Relaxed structures from a DFT study of gaseous Ge(NH2)3; name: triamidogermanium

They can include metastable forms and fragments. An ion may have rearranged or come apart. Learned potentials proposed many of the starting structures.

The neutral form of Ge(NH2)3 (1 Ge, 6 H and 3 N atoms, doublet), relaxed in ωB97X-D3(BJ):
10
pbc="F F F"
Ge -0.573 0.16 -0.003
N -0.224 -1.33 -1.041
H 0.229 -1.099 -1.917
H -1.007 -1.944 -1.217
N 0.064 -0.258 1.682
H 0.165 -1.255 1.826
H -0.435 0.146 2.462
N 0.561 1.474 -0.641
H 1.077 1.938 0.097
H 0.145 2.167 -1.248

The cation of Ge(NH2)3 (1 Ge, 6 H and 3 N atoms, charge +1, singlet), relaxed in ωB97X-D3(BJ):
10
pbc="F F F"
Ge 0.002 -0.001 0
N -0.644 -1.133 -1.155
H -0.747 -0.914 -2.134
H -0.949 -2.059 -0.9
N 0.133 -0.448 1.678
H -0.155 -1.349 2.026
H 0.502 0.173 2.381
N 0.513 1.581 -0.523
H 0.47 1.876 -1.485
H 0.875 2.275 0.112

The anion of Ge(NH2)3 (1 Ge, 6 H and 3 N atoms, charge -1, singlet), relaxed in ωB97X-D3(BJ):
10
pbc="F F F"
Ge 0.191 0.464 -0.766
N -1.637 0.005 -0.279
H -2.292 0.462 -0.904
H -1.8 0.395 0.646
N 0.663 1.151 0.994
H 1.231 1.986 0.904
H 1.252 0.448 1.433
N 0.904 -1.319 -0.447
H 0.105 -1.932 -0.306
H 1.383 -1.659 -1.274
